Relaxed structures: Fd-3m LaRu2(110) on F-43m ZnS(110)

1 cell of LaRu2(110) on 2 of ZnS(110), with [1-10] along [001]; the film is strained by −0.8% and −0.8% in the plane and +1.8% along its normal. The learned potential PET-MAD placed the film on the substrate, for up to three pairs of terminations. DFT then relaxed up to 6 Å on each side of the interface, with the rest of the substrate held and the rest of the film rigid, and the same atoms of each slab alone.

The interface (10 La, 20 Ru, 20 S and 20 Zn atoms), relaxed in r2SCAN+rVV10:
70
Lattice="0 5.3705 0 -7.595 0 0 0 0 44.8" pbc="T T F"
S -3.799 4.121 6.705
S -0.002 4.121 6.705
Zn -5.699 3.067 7.271
Zn -1.902 3.067 7.271
Zn -7.593 5.366 8.646
Zn -3.796 5.366 8.646
S -5.695 1.343 8.747
S -1.898 1.343 8.747
S -7.594 4.047 10.604
S -3.796 4.047 10.604
Zn -5.695 2.696 10.653
Zn -1.898 2.696 10.653
Zn -3.798 0 12.524
Zn 0 0 12.524
S -5.696 1.343 12.524
S -1.899 1.343 12.524
Zn -5.696 2.685 14.423
Zn -1.899 2.685 14.423
S -3.798 4.028 14.423
S 0 4.028 14.423
Zn -3.798 0 16.322
Zn 0 0 16.322
S -5.696 1.343 16.322
S -1.899 1.343 16.322
Zn -5.696 2.685 18.22
Zn -1.899 2.685 18.22
S -3.798 4.028 18.22
S 0 4.028 18.22
Zn -3.815 0.018 20.1
S -5.717 1.337 20.117
S -1.894 1.322 20.092
Zn -7.592 5.338 20.167
Zn -1.891 2.746 21.909
Zn -5.763 2.651 22.025
S -3.845 3.987 21.953
S 0.001 4.056 22.122
S -1.822 1.397 23.796
Zn -3.709 5.334 23.79
S -5.694 1.329 23.963
Zn -7.512 5.06 24.338
Ru -2.094 0.162 25.781
Ru -6.288 2.817 25.772
La -2.787 2.937 26.215
La -5.013 0.244 26.714
Ru -0.156 4.419 26.906
Ru -0.178 1.588 27.181
Ru -5.604 3.067 28.182
Ru -2.229 0.408 28.277
Ru -3.798 1.785 29.542
Ru -3.948 4.375 29.514
La -6.695 0.509 29.708
La -1.078 3.198 29.659
Ru -5.795 3.26 31.011
Ru -2.024 0.561 31.053
La -4.878 0.588 32.44
Ru -0.138 1.879 32.43
La -2.971 3.269 32.436
Ru -0.067 4.541 32.426
Ru -2.038 0.525 33.764
Ru -5.772 3.243 33.793
La -6.753 0.526 35.049
La -1.139 3.208 35.045
Ru -3.921 1.794 35.345
Ru -3.94 4.616 35.301
Ru -5.802 3.188 36.424
Ru -1.973 0.543 36.54
Ru -0.104 1.905 37.659
Ru -0.096 4.512 37.659
La -2.745 3.257 37.953
La -5.416 0.501 38.148

The strained slab of Fd-3m LaRu2(110) alone (10 La and 20 Ru atoms), relaxed in r2SCAN+rVV10:
30
Lattice="0 5.3705 0 -7.595 0 0 0 0 25.6" pbc="T T F"
Ru -1.517 0.397 6.598
Ru -5.634 3.058 6.746
La -5.025 0.404 7.109
La -2.739 3.088 7.339
Ru -0.067 1.859 7.769
Ru -0.051 4.332 7.783
Ru -2.18 0.408 8.942
Ru -5.447 3.094 9.157
Ru -3.914 1.642 10.318
Ru -3.943 4.532 10.321
La -6.81 0.422 10.422
La -1.154 3.105 10.466
Ru -2.121 0.419 11.847
Ru -5.892 3.118 11.806
La -4.975 0.445 13.234
Ru -0.235 1.737 13.225
La -3.068 3.127 13.23
Ru -0.164 4.399 13.22
Ru -2.135 0.383 14.559
Ru -5.869 3.101 14.588
La -6.849 0.383 15.843
La -1.236 3.065 15.84
Ru -4.018 1.652 16.14
Ru -4.036 4.474 16.096
Ru -5.899 3.046 17.218
Ru -2.07 0.401 17.334
Ru -0.201 1.762 18.454
Ru -0.193 4.369 18.453
La -2.842 3.115 18.747
La -5.513 0.359 18.943

The interface (10 La, 20 Ru, 20 S and 20 Zn atoms), relaxed in r2SCAN+rVV10:
70
Lattice="0 5.3705 0 -7.595 0 0 0 0 44.8" pbc="T T F"
S -3.799 4.121 6.805
S -0.002 4.121 6.805
Zn -5.699 3.067 7.37
Zn -1.902 3.067 7.37
Zn -7.593 5.366 8.745
Zn -3.796 5.366 8.745
S -5.695 1.343 8.847
S -1.898 1.343 8.847
S -7.594 4.047 10.704
S -3.796 4.047 10.704
Zn -5.695 2.696 10.753
Zn -1.898 2.696 10.753
Zn -3.798 0 12.624
Zn 0 0 12.624
S -5.696 1.343 12.624
S -1.899 1.343 12.624
Zn -5.696 2.685 14.522
Zn -1.899 2.685 14.522
S -3.798 4.028 14.522
S 0 4.028 14.522
Zn -3.798 0 16.421
Zn 0 0 16.421
S -5.696 1.343 16.421
S -1.899 1.343 16.421
Zn -5.696 2.685 18.32
Zn -1.899 2.685 18.32
S -3.798 4.028 18.32
S 0 4.028 18.32
Zn -3.787 0.018 20.189
S -5.709 1.319 20.209
S -1.887 1.342 20.2
Zn -0.009 5.34 20.276
Zn -5.73 2.703 22.045
Zn -1.851 2.688 22.088
S -3.828 4.024 22.056
S 0 4.063 22.256
Zn -4.173 0.241 23.688
S -2.199 1.379 23.918
S -6.002 1.626 24.187
Zn -7.002 4.113 24.634
La -2.812 3.812 25.8
Ru -5.275 0.106 25.973
Ru -5.306 2.756 26.117
La -0.539 1.334 26.175
Ru -7.284 4.125 27.3
Ru -3.666 1.314 27.5
Ru -1.74 2.868 28.645
Ru -1.757 0.151 28.66
La -6.496 1.508 28.883
La -4.538 4.175 28.902
Ru -3.623 1.575 30.148
Ru -7.538 4.257 30.054
Ru -5.631 0.258 31.525
La -0.869 1.648 31.53
Ru -5.56 2.92 31.52
La -2.776 4.337 31.534
Ru -3.719 1.625 32.903
Ru -7.491 4.324 32.862
La -6.63 1.627 34.34
La -4.65 4.305 34.337
Ru -1.759 0.201 34.4
Ru -1.8 2.992 34.381
Ru -3.483 1.6 35.513
Ru -0.011 4.286 35.691
Ru -5.492 2.756 37.04
Ru -5.508 0.4 37.051
La -2.904 4.266 37.509
La -0.749 1.578 37.583
Ru -3.154 1.572 38.024
Ru -7.033 4.252 38.063

The strained slab of Fd-3m LaRu2(110) alone (10 La and 20 Ru atoms), relaxed in r2SCAN+rVV10:
30
Lattice="0 5.3705 0 -7.595 0 0 0 0 25.6" pbc="T T F"
La -3.192 3.978 6.605
La -0.444 1.25 6.663
Ru -5.615 0.372 7.195
Ru -5.493 3.017 7.191
Ru -3.514 1.39 8.2
Ru -7.556 4.042 8.162
Ru -1.802 0.113 9.391
Ru -1.772 2.891 9.368
La -6.58 1.487 9.746
La -4.584 4.187 9.749
Ru -3.589 1.563 10.988
Ru -7.513 4.233 10.994
Ru -5.586 0.227 12.385
La -0.824 1.617 12.391
Ru -5.515 2.889 12.381
La -2.731 4.306 12.395
Ru -7.446 4.293 13.723
Ru -3.674 1.594 13.764
La -6.585 1.596 15.2
Ru -1.755 2.961 15.241
La -4.605 4.274 15.197
Ru -1.714 0.17 15.261
Ru -3.438 1.569 16.373
Ru -7.561 4.255 16.551
Ru -5.463 0.369 17.911
Ru -5.446 2.724 17.901
La -0.704 1.547 18.444
La -2.859 4.234 18.37
Ru -3.109 1.541 18.885
Ru -6.988 4.221 18.924

The interface (10 La, 20 Ru, 20 S and 20 Zn atoms), relaxed in r2SCAN+rVV10:
70
Lattice="0 5.3705 0 -7.595 0 0 0 0 44.8" pbc="T T F"
S -3.799 4.121 6.517
S -0.002 4.121 6.517
Zn -5.699 3.067 7.082
Zn -1.902 3.067 7.082
Zn -7.593 5.366 8.457
Zn -3.796 5.366 8.457
S -5.695 1.343 8.558
S -1.898 1.343 8.558
S -7.594 4.047 10.415
S -3.796 4.047 10.415
Zn -5.695 2.696 10.465
Zn -1.898 2.696 10.465
Zn -3.798 0 12.335
Zn 0 0 12.335
S -5.696 1.343 12.335
S -1.899 1.343 12.335
Zn -5.696 2.685 14.234
Zn -1.899 2.685 14.234
S -3.798 4.028 14.234
S 0 4.028 14.234
Zn -3.798 0 16.133
Zn 0 0 16.133
S -5.696 1.343 16.133
S -1.899 1.343 16.133
Zn -5.696 2.685 18.032
Zn -1.899 2.685 18.032
S -3.798 4.028 18.032
S 0 4.028 18.032
Zn -3.748 0.078 19.871
S -5.724 1.295 19.89
S -1.84 1.363 19.96
Zn -0.025 5.286 20.009
Zn -5.717 2.769 21.65
S -3.721 3.952 21.623
Zn -1.841 2.568 21.964
S -0.004 4.08 22.025
S -5.529 1.627 23.636
Zn -4.143 4.935 23.601
S -1.995 1.184 23.906
Zn -7.356 0.234 24.108
Ru -5.593 3.456 25.259
La -1.787 3.564 25.856
La -4.16 0.972 26.216
Ru -7.011 5.032 26.588
Ru -7.084 2.109 26.779
Ru -4.899 3.724 27.601
Ru -1.36 0.95 27.947
Ru -3.112 4.829 28.903
Ru -3.021 2.357 29.007
La -5.801 1.058 29.287
La -0.205 3.691 29.252
Ru -1.159 0.977 30.538
Ru -4.865 3.722 30.534
La -3.975 0.973 31.95
Ru -6.829 2.264 31.941
La -2.068 3.655 31.946
Ru -6.759 4.926 31.936
Ru -4.886 3.617 33.231
Ru -1.071 0.923 33.268
La -5.798 0.912 34.648
La -0.181 3.597 34.608
Ru -3.035 2.22 34.799
Ru -3.066 4.944 34.79
Ru -1.222 0.902 35.93
Ru -4.779 3.579 36.002
Ru -6.945 2.114 37.267
Ru -6.942 5.037 37.27
La -1.77 3.579 37.637
La -4.166 0.885 37.745
Ru -5.292 3.577 38.353

The strained slab of Fd-3m LaRu2(110) alone (10 La and 20 Ru atoms), relaxed in r2SCAN+rVV10:
30
Lattice="0 5.3705 0 -7.595 0 0 0 0 25.92" pbc="T T F"
Ru -5.09 3.509 6.537
La -1.535 3.62 7.132
La -3.954 0.88 7.15
Ru -6.7 5.006 7.64
Ru -6.73 2.063 7.652
Ru -1.156 0.968 8.698
Ru -4.546 3.562 8.864
Ru -2.947 2.119 10.017
Ru -2.995 4.986 10.046
La -5.809 0.928 10.298
La -0.159 3.645 10.273
Ru -1.159 0.961 11.593
Ru -4.847 3.621 11.576
La -3.975 0.912 12.993
Ru -6.83 2.203 12.984
La -2.068 3.594 12.989
Ru -6.759 4.865 12.98
Ru -1.072 0.862 14.311
Ru -4.886 3.556 14.274
La -5.799 0.851 15.692
La -0.181 3.536 15.651
Ru -3.035 2.159 15.842
Ru -3.067 4.883 15.833
Ru -1.222 0.841 16.974
Ru -4.779 3.518 17.045
Ru -6.945 2.053 18.311
Ru -6.942 4.976 18.314
La -1.771 3.518 18.68
La -4.166 0.824 18.789
Ru -5.293 3.516 19.397
